Relaxed structures: I4/mmm NbPd3(001) on Pm-3m FeCo(110)

3 cells of NbPd3(001) on 4 of FeCo(110), with [110] along [001]; the film is strained by +2.6% and −3.2% in the plane and +0.4% along its normal. The learned potential PET-MAD placed the film on the substrate, for up to three pairs of terminations. DFT then relaxed up to 6 Å on each side of the interface, with the rest of the substrate held and the rest of the film rigid, and the same atoms of each slab alone.

The interface (24 Co, 24 Fe, 9 Nb and 27 Pd atoms), relaxed in r2SCAN+rVV10:
84
Lattice="-5.6559 0 0 -2.8279 -7.9986 0 0 0 35.84" pbc="T T F"
Fe -5.656 -5.999 6.866
Fe -2.828 -5.999 6.866
Co -4.242 -3.999 6.866
Co -1.414 -3.999 6.866
Fe -5.656 -2 6.866
Fe -2.828 -2 6.866
Co -4.242 0 6.866
Co -1.414 0 6.866
Co -7.07 -5.999 8.866
Co -4.242 -5.999 8.866
Fe -5.656 -3.999 8.866
Fe -2.828 -3.999 8.866
Co -4.242 -2 8.866
Co -1.414 -2 8.866
Fe -2.828 0 8.866
Fe 0 0 8.866
Fe -5.656 -5.999 10.866
Fe -2.828 -5.999 10.866
Co -4.242 -3.999 10.866
Co -1.414 -3.999 10.866
Fe -5.656 -2 10.866
Fe -2.828 -2 10.866
Co -4.242 0 10.866
Co -1.414 0 10.866
Co -4.24 -2.001 12.846
Co -1.414 -2.002 12.846
Fe -5.655 -7.995 12.862
Fe -2.828 -7.996 12.86
Co -7.07 -6 12.864
Co -4.241 -6.002 12.864
Fe -5.655 -4.004 12.86
Fe -2.828 -4.007 12.864
Co -4.247 -7.995 14.849
Co -1.418 -4 14.848
Fe -5.646 -1.998 14.821
Fe -2.828 -1.999 14.83
Co -7.072 -7.995 14.854
Fe -5.658 -5.99 14.878
Fe -2.829 -6.006 14.879
Co -4.244 -4 14.855
Co -1.427 -1.996 16.733
Co -7.068 -6.028 16.829
Co -4.24 -5.971 16.827
Co -4.199 -1.998 16.791
Fe -5.664 -7.981 16.873
Fe -5.696 -3.978 16.885
Fe -2.836 -4.017 16.876
Fe -0.038 -0.019 16.884
Pd -5.579 -2.008 18.859
Nb -2.664 -2.016 18.924
Pd -4.364 -7.458 19.039
Pd -7.19 -4.558 19.046
Nb -7.277 -7.309 19.122
Nb -4.451 -4.702 19.119
Pd -5.858 -6.02 21.104
Pd -3.031 -5.995 21.104
Pd -3.134 -0.683 21.146
Pd -5.91 -3.345 21.214
Pd -3.131 -3.334 21.153
Pd -0.256 -0.671 21.215
Pd -7.309 -7.317 23.133
Nb -4.473 -7.34 23.113
Nb -7.303 -4.675 23.114
Pd -4.484 -4.697 23.133
Nb -4.534 -2.008 23.143
Pd -1.72 -2.007 23.136
Pd -5.919 -6.007 25.123
Pd -3.09 -6.007 25.123
Pd -5.918 -3.341 25.123
Pd -3.091 -3.341 25.123
Pd -3.09 -0.674 25.123
Pd -0.263 -0.675 25.123
Pd -4.506 -7.339 27.134
Pd -1.678 -4.673 27.134
Pd -4.506 -2.006 27.134
Nb -7.329 -7.339 27.15
Nb -4.501 -4.673 27.15
Nb -1.673 -2.007 27.15
Pd -5.917 -6.005 29.009
Pd -3.09 -6.006 29.01
Pd -5.918 -3.339 29.01
Pd -3.089 -3.339 29.009
Pd -3.09 -0.673 29.01
Pd -0.261 -0.673 29.009

The strained slab of I4/mmm NbPd3(001) alone (9 Nb and 27 Pd atoms), relaxed in r2SCAN+rVV10:
36
Lattice="-5.6559 0 0 -2.8279 -7.9986 0 0 0 23.04" pbc="T T F"
Nb -7.274 -7.341 6.629
Pd -4.455 -7.339 6.577
Pd -7.283 -4.673 6.577
Nb -4.446 -4.675 6.629
Pd -4.455 -2.007 6.577
Nb -1.618 -2.009 6.629
Pd -5.864 -6.007 8.573
Pd -3.036 -6.008 8.569
Pd -5.864 -3.341 8.569
Pd -3.036 -3.341 8.573
Pd -5.864 -0.675 8.573
Pd -3.036 -0.675 8.569
Pd -7.279 -7.341 10.582
Nb -4.45 -7.341 10.603
Nb -7.278 -4.675 10.603
Pd -4.45 -4.675 10.582
Nb -4.45 -2.009 10.603
Pd -1.623 -2.008 10.582
Pd -5.865 -6.008 12.572
Pd -3.036 -6.008 12.572
Pd -5.864 -3.342 12.572
Pd -3.037 -3.342 12.572
Pd -5.865 -0.676 12.572
Pd -3.036 -0.675 12.572
Nb -7.274 -7.34 14.599
Pd -4.452 -7.34 14.583
Pd -7.28 -4.674 14.583
Nb -4.447 -4.674 14.599
Pd -4.452 -2.007 14.583
Nb -1.619 -2.008 14.599
Pd -5.863 -6.006 16.459
Pd -3.036 -6.007 16.459
Pd -5.864 -3.34 16.459
Pd -3.035 -3.34 16.459
Pd -5.863 -0.674 16.459
Pd -3.036 -0.674 16.459
